Relaxed crystal structures

Zr4ON3 (Cmmm), relaxed in r2SCAN:
{"group": "Cmmm", "cell": {"a": 6.481, "b": 9.189, "c": 3.252}, "sites": [["Zr", "4g", 0.2345, 0, 0], ["Zr", "4j", 0, 0.2413, 0.5], ["O", "2c", 0.5, 0, 0.5], ["N", "2d", 0, 0, 0.5], ["N", "4e", 0.25, 0.25, 0]]}

Zr3O3N2 (Cmcm), relaxed in r2SCAN:
{"group": "Cmcm", "cell": {"a": 4.048, "b": 10.643, "c": 10.646}, "sites": [["Zr", "4c", 0, 0.1909, 0.25], ["Zr", "8f", 0, 0.1434, 0.5577], ["O", "4c", 0, 0.753, 0.25], ["O", "8f", 0, 0.0436, 0.1156], ["N", "8f", 0, 0.2987, 0.0789]]}

Hf11TiO12N8 (Pmm2), relaxed in r2SCAN:
{"group": "Pmm2", "cell": {"a": 4.028, "b": 10.466, "c": 10.439}, "sites": [["Ti", "1a", 0, 0, 0.173], ["Hf", "1c", 0.5, 0, 0.6929], ["Hf", "1b", 0, 0.5, 0.8037], ["Hf", "1d", 0.5, 0.5, 0.308], ["Hf", "2g", 0, 0.3195, 0.1434], ["Hf", "2g", 0, 0.1915, 0.8545], ["Hf", "2h", 0.5, 0.3143, 0.6467], ["Hf", "2h", 0.5, 0.1854, 0.3563], ["O", "1a", 0, 0, 0.7519], ["O", "1c", 0.5, 0, 0.2397], ["O", "2g", 0, 0.1272, 0.055], ["O", "2g", 0, 0.3643, 0.9588], ["O", "2h", 0.5, 0.1313, 0.5415], ["O", "2h", 0.5, 0.3615, 0.4533], ["O", "2g", 0, 0.1586, 0.3083], ["N", "1b", 0, 0.5, 0.2376], ["N", "1d", 0.5, 0.5, 0.7366], ["N", "2g", 0, 0.3202, 0.7017], ["N", "2h", 0.5, 0.1687, 0.8055], ["N", "2h", 0.5, 0.3156, 0.2016]]}
